Relaxed structures: Sr2AlTaO6

The amount of Y in Sr2AlTaO6 was varied, by putting it in place of one Sr atom in cells of 40 and 20 atoms. In each cell the atoms and the lattice relaxed.

Y substituting for Sr in Sr2AlTaO6 (Fm-3m), 12.5% Y, relaxed in r2SCAN:
40
Lattice="0.0048 -7.7628 0.0005 -0.0024 -0.0005 7.7718 -7.7715 0.0048 0.0024" pbc="T T T"
Al -3.889 -3.892 0.001
O -1.985 -3.891 0.082
O -1.897 0 0.096
O -7.688 -5.861 0.236
O -3.899 -1.986 0.182
Y -5.849 -5.829 1.834
Sr -1.95 -5.821 1.929
O -4.06 -4.148 1.9
Sr -1.875 -1.944 1.946
O -7.653 -0.122 1.9
O -4.069 -7.502 1.984
O -7.667 -3.746 1.976
Sr -5.799 -1.94 1.956
O -7.534 -5.777 3.625
O -3.772 -1.902 3.69
O -1.973 -7.639 3.793
O -1.896 -4.002 3.796
Al -3.89 -7.753 3.876
Al -7.753 -3.884 3.87
Ta -3.892 -3.887 3.887
Ta -7.756 0 3.882
O -4.004 -5.86 4.038
O -5.862 -3.765 3.952
O -0.098 -1.98 4.011
O -5.784 -0.11 3.966
Sr -5.851 -5.819 5.811
Sr -1.999 -5.823 5.817
O -0.063 -4.058 5.779
Sr -5.817 -1.942 5.832
Sr -1.935 -1.943 5.822
O -3.815 -0.154 5.788
O -0.071 -7.584 5.865
O -3.825 -3.729 5.869
O -3.892 -5.786 7.621
O -7.75 -1.893 7.622
O -5.867 -7.7 7.735
O -5.786 -3.946 7.739
Al -7.763 -7.755 7.773
Ta -0.003 -3.874 7.761
Ta -3.883 -0.004 7.762

Y substituting for Sr in Sr2AlTaO6 (Fm-3m), 12.5% Y, relaxed in PBEsol:
40
Lattice="0.0057 -7.7393 0.0007 -0.0023 -0.0007 7.7485 -7.7567 0.0057 0.0023" pbc="T T T"
Al -3.882 -3.88 0.003
O -1.982 -3.867 0.105
O -1.894 -0.013 0.12
O -3.905 -1.98 0.212
O -7.685 -5.842 0.264
Y -5.854 -5.811 1.806
Sr -1.955 -5.803 1.918
O -4.082 -4.17 1.896
Sr -1.853 -1.938 1.943
O -7.617 -0.15 1.894
O -4.09 -7.446 1.979
O -7.632 -3.704 1.968
Sr -5.777 -1.934 1.962
O -7.483 -5.758 3.578
O -3.742 -1.896 3.645
O -1.966 -7.594 3.762
O -1.891 -4.01 3.763
Al -3.881 -7.73 3.866
Al -7.736 -3.872 3.858
Ta -3.884 -3.875 3.876
Ta -7.739 0.001 3.871
O -5.849 -3.725 3.969
O -0.119 -1.974 4.023
O -5.772 -0.139 3.983
O -4.004 -5.842 4.065
O -0.092 -7.53 5.846
Sr -5.848 -5.801 5.79
Sr -2.009 -5.805 5.792
O -0.083 -4.076 5.76
Sr -5.797 -1.937 5.822
Sr -1.927 -1.936 5.809
O -3.786 -0.185 5.772
O -3.797 -3.686 5.852
O -3.865 -5.769 7.566
O -7.727 -1.885 7.567
Al -7.749 -7.731 7.748
O -5.857 -7.658 7.691
O -5.776 -3.951 7.696
Ta -0.004 -3.861 7.735
Ta -3.876 -0.004 7.741

Y substituting for Sr in Sr2AlTaO6 (Fm-3m), 12.5% Y, relaxed in HSE06:
40
Lattice="0.009 -7.7647 0.0015 0.0048 -0.0015 7.7567 -7.7613 0.0091 -0.0048" pbc="T T T"
Al -3.883 -3.89 0
O -1.886 -7.753 0.108
O -1.986 -3.901 0.087
O -7.663 -5.858 0.234
O -3.888 -1.986 0.178
Y -5.821 -5.837 1.751
Sr -1.938 -5.82 1.923
O -4.064 -4.145 1.901
Sr -5.784 -1.941 1.949
Sr -1.862 -1.943 1.938
O -7.631 -0.124 1.893
O -4.065 -7.512 1.978
O -7.652 -3.733 1.96
O -7.506 -5.777 3.602
O -3.754 -1.907 3.684
O -1.953 -7.634 3.778
O -1.894 -4.005 3.781
Ta -7.727 -7.755 3.866
Al -3.876 -7.754 3.868
Al -7.734 -3.881 3.851
Ta -3.884 -3.889 3.878
O -3.987 -5.857 4.034
O -5.844 -3.749 3.958
O -0.097 -1.973 4.005
O -5.775 -0.121 3.974
O -0.07 -7.577 5.849
Sr -5.84 -5.817 5.791
Sr -1.997 -5.823 5.808
O -0.065 -4.062 5.772
Sr -5.805 -1.941 5.821
Sr -1.925 -1.944 5.808
O -3.795 -0.148 5.781
O -3.807 -3.735 5.852
O -3.903 -5.788 7.622
O -7.744 -1.887 7.593
Al -7.743 -7.756 7.75
O -5.849 -7.7 7.712
O -5.773 -3.943 7.721
Ta 0.002 -3.873 7.746
Ta -3.867 -0.009 7.745

Y substituting for Sr in Sr2AlTaO6 (Fm-3m), 25% Y, relaxed in r2SCAN:
20
Lattice="3.8595 -0.0141 3.8815 3.8644 -0.0173 -3.8864 -0.0313 7.7799 0.0031" pbc="T T T"
O 3.644 0.031 -1.977
Sr 1.91 1.939 -1.922
O 4.095 3.739 -1.854
Sr 1.894 5.838 -1.904
Sr 5.76 5.806 -1.925
O 5.836 0.283 -0.318
O 1.935 4.021 -0.164
Ta 3.863 -0.006 0.006
Al 7.711 -0.01 -0.003
Al 3.829 3.866 0.024
Ta 7.673 3.864 0.02
O 3.975 5.771 0.008
O 7.533 5.869 0.038
O 0.226 1.901 0.081
O 3.583 1.981 0.131
O 5.71 3.715 0.23
O 1.851 7.707 0.282
Y 1.884 1.953 1.772
O 3.549 3.795 1.929
O 4.058 7.761 1.996

Y substituting for Sr in Sr2AlTaO6 (Fm-3m), 25% Y, relaxed in PBEsol:
20
Lattice="3.8467 -0.0135 3.8691 3.8511 -0.0194 -3.8736 -0.0328 7.7666 0.0059" pbc="T T T"
O 3.604 0.023 -1.972
Sr 1.905 1.933 -1.909
Sr 1.886 5.829 -1.899
Sr 5.74 5.792 -1.916
O 4.11 3.726 -1.845
O 5.816 0.292 -0.344
O 1.927 4.021 -0.187
Ta 3.852 -0.007 0.004
Al 7.684 -0.012 -0.005
Al 3.816 3.86 0.028
Ta 7.646 3.856 0.024
O 3.968 5.762 0.01
O 7.499 5.856 0.037
O 0.235 1.898 0.083
O 3.561 1.977 0.132
O 5.69 3.713 0.268
O 1.844 7.691 0.306
Y 1.878 1.951 1.757
O 3.504 3.781 1.927
O 4.069 7.745 1.99

Y substituting for Sr in Sr2AlTaO6 (Fm-3m), 25% Y, relaxed in HSE06:
20
Lattice="3.8548 -0.0153 3.8754 3.8599 -0.0178 -3.8804 -0.033 7.7737 0.0025" pbc="T T T"
O 3.64 0.045 -1.97
Sr 1.906 1.937 -1.921
O 4.097 3.722 -1.852
Sr 1.891 5.832 -1.898
Sr 5.751 5.799 -1.923
O 5.828 0.281 -0.328
O 1.927 4.012 -0.163
Ta 3.862 -0.008 0.006
Al 7.702 -0.011 -0.005
Al 3.823 3.861 0.025
Ta 7.66 3.859 0.019
O 3.964 5.767 0.002
O 7.528 5.861 0.046
O 0.224 1.903 0.073
O 3.578 1.976 0.142
O 5.704 3.717 0.239
O 1.852 7.708 0.287
Y 1.875 1.95 1.75
O 3.537 3.797 1.931
O 4.06 7.744 1.988
